Relaxed surfaces of SiSrLi2O4 (I-42m)

Miller indices refer to the conventional cell with roughly a = 5.2 Å, c = 6.7 Å. A slab's termination, or an adsorbate's site, needn't be the most stable one. Unless it was free, the lattice is the bulk crystal's, which may come from another functional.

A (001) slab (8 Li, 16 O, 4 Si and 4 Sr atoms), relaxed in r2SCAN:
32
Lattice="5.1646 0 0 0 5.1646 0 0 0 28.735" pbc="T T F"
Li 0 2.582 7.701
O 4.373 1.143 8.445
O 0.792 4.022 8.445
Si 0 0 9.32
Sr 2.582 2.582 9.488
O 1.019 0.857 10.307
O 4.146 4.307 10.307
Li 2.582 0 11.043
Li 0 2.582 10.961
O 3.554 1.676 11.753
O 1.611 3.488 11.753
Sr 0 0 12.673
Si 2.582 2.582 12.722
O 1.657 1.611 13.663
O 3.508 3.554 13.663
Li 0 2.582 14.347
Li 2.582 0 14.388
O 4.239 0.971 15.072
O 0.925 4.193 15.072
Si 0 0 16.013
Sr 2.582 2.582 16.062
O 0.972 0.906 16.982
O 4.193 4.259 16.982
Li 0 2.582 17.692
Li 2.582 0 17.774
O 3.601 1.725 18.428
O 1.564 3.44 18.428
Sr 0 0 19.247
Si 2.582 2.582 19.415
O 1.791 1.439 20.29
O 3.374 3.725 20.29
Li 2.582 0 21.034

A (001) slab (8 Li, 16 O, 4 Si and 4 Sr atoms), relaxed in r2SCAN with the first 12 atoms held:
32
Lattice="5.1646 0 0 0 5.1646 0 0 0 28.0203" pbc="T T F"
O 4.218 0.946 11.748
O 0.946 4.218 11.748
Si 0 0 12.701
Sr 2.582 2.582 12.701
O 0.946 0.946 13.653
O 4.218 4.218 13.653
Li 2.582 0 14.368
Li 0 2.582 14.368
O 3.529 1.636 15.082
O 1.636 3.529 15.082
Sr 0 0 16.034
Si 2.582 2.582 16.034
Li 2.582 0 7.546
Li 0 2.582 7.546
O 3.564 1.601 8.314
O 1.601 3.564 8.314
Si 2.582 2.582 9.234
Sr 0 0 9.552
O 1.638 1.638 10.189
O 3.526 3.526 10.189
Li 2.582 0 11.09
Li 0 2.582 11.09
O 1.623 1.623 16.926
O 3.542 3.542 16.926
Li 2.582 0 17.781
Li 0 2.582 17.781
O 4.212 0.953 18.298
O 0.953 4.212 18.298
Si 0 0 19.265
Sr 2.582 2.582 19.526
O 0.966 0.966 20.12
O 4.199 4.199 20.12

A (101) slab (12 Li, 24 O, 6 Si and 6 Sr atoms), relaxed in r2SCAN:
48
Lattice="5.1646 0 0 0 8.4338 0 0 0 27.649" pbc="T T F"
Sr 0.01 2.841 7.877
O 0.852 5.052 8.281
O 3.688 1.093 8.419
Li 4.955 8.085 8.752
Li 2.359 4.262 9.12
O 1.68 2.535 9.516
Si 5.145 5.328 9.641
O 4.212 6.645 9.608
Si 2.603 1.163 9.652
O 1.513 8.376 9.687
O 4.175 3.99 9.815
Li 2.404 6.747 10.019
Li 0.015 2.313 10.758
O 1.061 5.431 10.884
O 3.479 1.241 11.048
Sr 0.019 7.897 11.746
Sr 2.648 3.735 11.856
O 0.933 1.944 12.402
O 3.725 6.122 12.625
Li 2.608 0.799 12.803
Li 0.095 5.011 12.788
O 1.714 7.661 13.639
O 4.283 3.429 13.704
Si 0.084 2.096 13.804
Si 2.666 6.338 13.845
O 1.7 5.005 13.945
O 4.297 0.773 14.01
Li 0.025 7.634 14.846
Li 2.677 3.423 14.861
O 1.142 2.312 15.024
O 3.515 6.489 15.247
Sr 0.066 4.699 15.793
Sr 2.601 0.537 15.903
O 0.896 7.193 16.601
O 3.643 3.003 16.765
Li 2.598 6.121 16.891
Li 4.987 1.686 17.63
O 1.593 4.444 17.834
O 4.096 0.058 17.962
O 1.63 1.789 18.041
Si 2.563 3.106 18.008
Si 0.02 7.271 17.997
O 4.262 5.899 18.133
Li 4.941 4.172 18.529
Li 2.373 0.348 18.897
O 1.106 7.341 19.23
O 3.434 3.382 19.368
Sr 2.593 5.593 19.772

A (100) slab (8 Li, 16 O, 4 Si and 4 Sr atoms), relaxed in r2SCAN:
32
Lattice="5.1646 0 0 0 6.6675 0 0 0 25.0396" pbc="T T F"
O 4.371 1.165 7.758
O 0.794 5.503 7.758
Si 0 0 8.546
Sr 0 3.334 8.473
Li 2.884 1.291 8.865
Li 2.28 5.376 8.865
O 1.111 0.78 9.543
O 4.054 5.888 9.543
O 3.617 2.46 10.274
O 1.548 4.208 10.274
Li 0.067 1.639 11.105
Li 5.097 5.029 11.105
Si 2.582 3.334 11.202
Sr 2.582 0 11.418
O 1.707 2.32 12.155
O 3.458 4.347 12.155
O 4.289 1.013 12.884
O 0.875 5.654 12.884
Sr 0 3.334 13.622
Si 0 0 13.837
Li 2.65 1.695 13.935
Li 2.515 4.973 13.935
O 1.034 0.874 14.765
O 4.13 5.794 14.765
O 3.693 2.554 15.497
O 1.472 4.114 15.497
Li 0.302 2.043 16.175
Li 4.863 4.625 16.175
Si 2.582 3.334 16.493
Sr 2.582 0 16.567
O 1.789 2.169 17.281
O 3.376 4.499 17.281

A (112) slab (10 Li, 20 O, 5 Si and 5 Sr atoms), relaxed in r2SCAN with the first 16 atoms held:
40
Lattice="4.9448 0 0 0 7.3039 0 0 0 27.5573" pbc="T T F"
O 1.245 0 12.471
O 4.238 2.314 12.624
O 4.238 4.99 12.624
O 1.966 3.652 13.128
Sr 3.596 0 13.328
Li 1.124 1.826 13.328
Si 3.596 3.652 13.328
Li 1.124 5.478 13.328
O 3.943 3.652 14.933
O 1.991 1.338 15.086
O 1.991 5.966 15.086
O 4.663 0 15.591
Si 1.349 0 15.79
Li 3.821 1.826 15.79
Sr 1.349 3.652 15.79
Li 3.821 5.478 15.79
O 3.842 2.228 8.006
O 3.842 5.076 8.006
O 1.612 3.652 8.324
Li 0.672 2.176 8.353
Li 0.672 5.128 8.353
Sr 3.077 0 8.544
Si 3.215 3.652 8.536
O 1.452 1.305 10.077
O 1.452 5.999 10.077
O 3.473 3.652 10.179
O 4.149 0 10.724
Si 0.841 0 10.866
Li 3.392 1.865 10.873
Sr 0.912 3.652 10.886
Li 3.392 5.439 10.873
O 1.676 0 17.419
O 4.567 2.306 17.453
O 4.567 4.997 17.453
Sr 4.062 0 18.016
O 2.374 3.652 18.173
Si 3.989 3.652 18.23
Li 1.105 2.465 18.78
Li 1.105 4.839 18.78
O 4.789 3.652 19.629
